Relaxed structures from a DFT study of CH3CCHCCH adsorbed on Co/Si-terminated CoSi(100)

They can include metastable forms and reference structures, such as a clean host or a free molecule. Learned potentials proposed many of the starting structures, and made any amorphous part.

A slab (C5Co48H5Si48), relaxed in rev-vdW-DF2 with the first 48 atoms held:
106
Lattice="12.4992 0 0 -3.1248 9.3744 0 0 0 25" pbc="T T F"
Co 0 2.219 6
Co 6.25 2.219 6
Co 3.125 5.344 6
Co 9.374 5.344 6
Co 0 8.469 6
Co 6.25 8.469 6
Si 0.983 0 6.055
Si 7.232 0 6.055
Si 4.107 3.125 6.055
Si 10.357 3.125 6.055
Si 0.983 6.25 6.055
Si 7.232 6.25 6.055
Si 4.687 0.58 6.874
Si 10.937 0.58 6.874
Co 2.468 1.562 6.929
Co 8.718 1.562 6.929
Si 1.562 3.704 6.874
Si 7.812 3.704 6.874
Co -0.657 4.687 6.929
Co 5.593 4.687 6.929
Si -1.562 6.829 6.874
Si 4.687 6.829 6.874
Co 2.468 7.812 6.929
Co 8.718 7.812 6.929
Co 4.687 2.468 8.21
Co 10.937 2.468 8.21
Co 1.562 5.593 8.21
Co 7.812 5.593 8.21
Co -1.562 8.718 8.21
Co 4.687 8.718 8.21
Si 0.58 1.562 8.264
Si 6.829 1.562 8.264
Si 3.704 4.687 8.264
Si 9.954 4.687 8.264
Si 0.58 7.812 8.264
Si 6.829 7.812 8.264
Co 5.344 0 9.139
Co 11.594 0 9.139
Si 3.125 0.983 9.084
Si 9.374 0.983 9.084
Co 2.219 3.125 9.139
Co 8.469 3.125 9.139
Si 0 4.107 9.084
Si 6.25 4.107 9.084
Co -0.906 6.25 9.139
Co 5.344 6.25 9.139
Si 3.125 7.232 9.084
Si 9.374 7.232 9.084
Co 0.005 2.221 10.437
Co 6.256 2.218 10.419
Co 3.139 5.338 10.419
Co 9.386 5.34 10.415
Co 0.013 8.465 10.42
Co 6.272 8.477 10.426
Si 0.982 0.005 10.495
Si 7.238 0.008 10.49
Si 4.107 3.126 10.493
Si 10.358 3.115 10.518
Si 0.981 6.243 10.498
Si 7.234 6.254 10.478
Si 4.695 0.569 11.293
Si 10.949 0.578 11.306
Co 2.484 1.532 11.31
Si 1.58 3.697 11.294
Si 7.809 3.69 11.315
Co 5.61 4.668 11.307
Si -1.547 6.835 11.29
Si 4.693 6.817 11.296
Co 2.484 7.785 11.305
Co 8.738 7.791 11.299
Co 8.732 1.55 11.366
Co -0.637 4.665 11.361
Co 4.74 2.494 12.607
Co 1.62 5.614 12.611
Co 7.844 5.628 12.593
Co -1.506 8.725 12.609
Co 4.734 8.718 12.586
Co 10.967 2.478 12.689
Si 9.942 4.767 12.732
Si 6.861 1.573 12.797
Si 3.745 4.682 12.842
Si 6.864 7.793 12.842
Si 0.617 1.561 12.874
Si 0.613 7.78 12.851
Co 2.257 3.065 13.396
Co 5.337 6.206 13.416
Co 2.224 9.328 13.388
Co 8.492 9.316 13.395
Si 9.474 0.814 13.54
Si 3.236 0.931 13.455
Co 8.439 3.16 13.524
Si 6.328 4.098 13.483
Co -0.986 6.218 13.482
Si 3.218 7.199 13.46
Si 9.435 7.223 13.478
Si 0.213 4.069 13.551
C 10.411 3.421 14.371
C -1.22 4.567 14.683
C 8.782 1.704 15.052
C 9.474 2.9 15.325
H 7.008 0.548 15.535
H -1.22 4.93 15.724
C 7.78 1.159 16.031
H 9.284 3.467 16.247
H 7.276 1.964 16.591
H 8.29 0.5 16.754

A slab (C5Co48H5Si48), relaxed in rev-vdW-DF2 with the first 48 atoms held:
106
Lattice="12.4992 0 0 -3.1248 9.3744 0 0 0 25" pbc="T T F"
Co 0 2.219 6
Co 6.25 2.219 6
Co 3.125 5.344 6
Co 9.374 5.344 6
Co 0 8.469 6
Co 6.25 8.469 6
Si 0.983 0 6.055
Si 7.232 0 6.055
Si 4.107 3.125 6.055
Si 10.357 3.125 6.055
Si 0.983 6.25 6.055
Si 7.232 6.25 6.055
Si 4.687 0.58 6.874
Si 10.937 0.58 6.874
Co 2.468 1.562 6.929
Co 8.718 1.562 6.929
Si 1.562 3.704 6.874
Si 7.812 3.704 6.874
Co -0.657 4.687 6.929
Co 5.593 4.687 6.929
Si -1.562 6.829 6.874
Si 4.687 6.829 6.874
Co 2.468 7.812 6.929
Co 8.718 7.812 6.929
Co 4.687 2.468 8.21
Co 10.937 2.468 8.21
Co 1.562 5.593 8.21
Co 7.812 5.593 8.21
Co -1.562 8.718 8.21
Co 4.687 8.718 8.21
Si 0.58 1.562 8.264
Si 6.829 1.562 8.264
Si 3.704 4.687 8.264
Si 9.954 4.687 8.264
Si 0.58 7.812 8.264
Si 6.829 7.812 8.264
Co 5.344 0 9.139
Co 11.594 0 9.139
Si 3.125 0.983 9.084
Si 9.374 0.983 9.084
Co 2.219 3.125 9.139
Co 8.469 3.125 9.139
Si 0 4.107 9.084
Si 6.25 4.107 9.084
Co -0.906 6.25 9.139
Co 5.344 6.25 9.139
Si 3.125 7.232 9.084
Si 9.374 7.232 9.084
Co 0.012 2.212 10.414
Co 6.259 2.218 10.409
Co 9.389 5.337 10.425
Co 3.149 5.356 10.433
Co 0.009 8.461 10.42
Co 6.247 8.47 10.443
Si 4.106 3.133 10.47
Si 10.359 3.118 10.49
Si 7.232 6.249 10.49
Si 0.988 6.257 10.495
Si -2.143 9.371 10.491
Si 4.105 9.36 10.525
Si 4.674 0.565 11.294
Si 10.95 0.568 11.294
Co 2.478 1.537 11.303
Si 1.568 3.687 11.297
Si 7.83 3.703 11.303
Co -0.635 4.659 11.304
Co 5.616 4.665 11.298
Si -1.549 6.818 11.297
Si 4.7 6.85 11.321
Co 8.733 7.779 11.306
Co 8.736 1.542 11.358
Co 2.491 7.792 11.378
Co 4.713 2.502 12.573
Co 10.984 2.479 12.597
Co 1.594 5.585 12.598
Co 7.867 5.611 12.607
Co -1.508 8.738 12.604
Si 6.817 1.647 12.702
Co 4.723 8.771 12.746
Si 0.613 1.551 12.843
Si 3.745 4.646 12.832
Si 9.985 4.655 12.814
Si 0.612 7.821 12.839
Si 6.863 7.811 12.848
Co 2.207 3.071 13.412
Co -0.907 6.193 13.395
Co 5.37 6.189 13.39
Co 8.501 9.312 13.386
Co 5.325 0.077 13.463
Si 3.21 0.97 13.488
Co 8.417 3.091 13.502
Si 0.083 4.057 13.466
Si 6.326 4.085 13.481
Si 3.196 6.984 13.517
Si 9.484 7.181 13.455
Si 9.542 0.931 13.558
C 3.917 9.151 14.56
C 2.923 8.184 14.897
C 8.626 1.605 15.092
C 7.576 0.761 15.446
H 9.095 3.651 15.672
H 2.417 8.122 15.869
C 9.204 2.61 16.053
H 10.288 2.465 16.189
H 7.169 0.793 16.469
H 8.697 2.575 17.031

A slab (C5Co48H5Si48), relaxed in rev-vdW-DF2 with the first 48 atoms held:
106
Lattice="12.4992 0 0 -3.1248 9.3744 0 0 0 25" pbc="T T F"
Co 0 2.219 6
Co 6.25 2.219 6
Co 3.125 5.344 6
Co 9.374 5.344 6
Co 0 8.469 6
Co 6.25 8.469 6
Si 0.983 0 6.055
Si 7.232 0 6.055
Si 4.107 3.125 6.055
Si 10.357 3.125 6.055
Si 0.983 6.25 6.055
Si 7.232 6.25 6.055
Si 4.687 0.58 6.874
Si 10.937 0.58 6.874
Co 2.468 1.562 6.929
Co 8.718 1.562 6.929
Si 1.562 3.704 6.874
Si 7.812 3.704 6.874
Co -0.657 4.687 6.929
Co 5.593 4.687 6.929
Si -1.562 6.829 6.874
Si 4.687 6.829 6.874
Co 2.468 7.812 6.929
Co 8.718 7.812 6.929
Co 4.687 2.468 8.21
Co 10.937 2.468 8.21
Co 1.562 5.593 8.21
Co 7.812 5.593 8.21
Co -1.562 8.718 8.21
Co 4.687 8.718 8.21
Si 0.58 1.562 8.264
Si 6.829 1.562 8.264
Si 3.704 4.687 8.264
Si 9.954 4.687 8.264
Si 0.58 7.812 8.264
Si 6.829 7.812 8.264
Co 5.344 0 9.139
Co 11.594 0 9.139
Si 3.125 0.983 9.084
Si 9.374 0.983 9.084
Co 2.219 3.125 9.139
Co 8.469 3.125 9.139
Si 0 4.107 9.084
Si 6.25 4.107 9.084
Co -0.906 6.25 9.139
Co 5.344 6.25 9.139
Si 3.125 7.232 9.084
Si 9.374 7.232 9.084
Co 0.014 2.217 10.429
Co 6.255 2.215 10.437
Co 3.142 5.347 10.434
Co 9.378 5.339 10.419
Co 0.005 8.465 10.41
Co 6.268 8.456 10.414
Si 0.982 0.007 10.491
Si 4.105 3.128 10.522
Si 10.36 3.129 10.485
Si 7.233 6.245 10.486
Si 0.986 6.253 10.496
Si 4.117 9.364 10.461
Si 4.665 0.553 11.311
Si 10.945 0.576 11.296
Co 2.477 1.544 11.322
Co 8.762 1.537 11.267
Si 1.564 3.713 11.293
Si 7.804 3.694 11.335
Co -0.648 4.667 11.301
Si -1.566 6.818 11.292
Si 4.689 6.816 11.3
Co 2.472 7.818 11.338
Co 8.736 7.795 11.301
Co 5.612 4.652 11.373
Co 10.959 2.498 12.613
Co 1.617 5.632 12.617
Co 7.88 5.642 12.603
Co -1.518 8.737 12.596
Co 4.736 8.738 12.581
Si 6.919 1.485 12.693
Co 4.703 2.349 12.673
Si 9.97 4.659 12.83
Si 0.608 7.797 12.802
Si 6.868 7.825 12.828
Si 0.591 1.572 12.851
Si 3.755 4.684 12.897
Co 2.184 3.124 13.383
Co -0.922 6.203 13.393
Co 5.31 6.301 13.43
Co 8.467 9.334 13.399
Si 9.471 0.931 13.471
Co 8.428 3.02 13.456
Si 0.084 4.092 13.454
Si 3.206 7.21 13.507
Si 9.472 7.205 13.462
Co 2.275 9.299 13.536
Si 3.032 0.976 13.581
Si 6.349 4.349 13.614
C 5.641 1.966 14.379
C 6.789 2.832 14.648
C 3.973 0.279 15.061
C 5.165 0.992 15.318
H -0.333 7.904 15.56
H 7.193 2.86 15.676
C 0.329 8.641 16.043
H 5.747 0.804 16.231
H 1.149 8.095 16.537
H -0.268 9.149 16.818
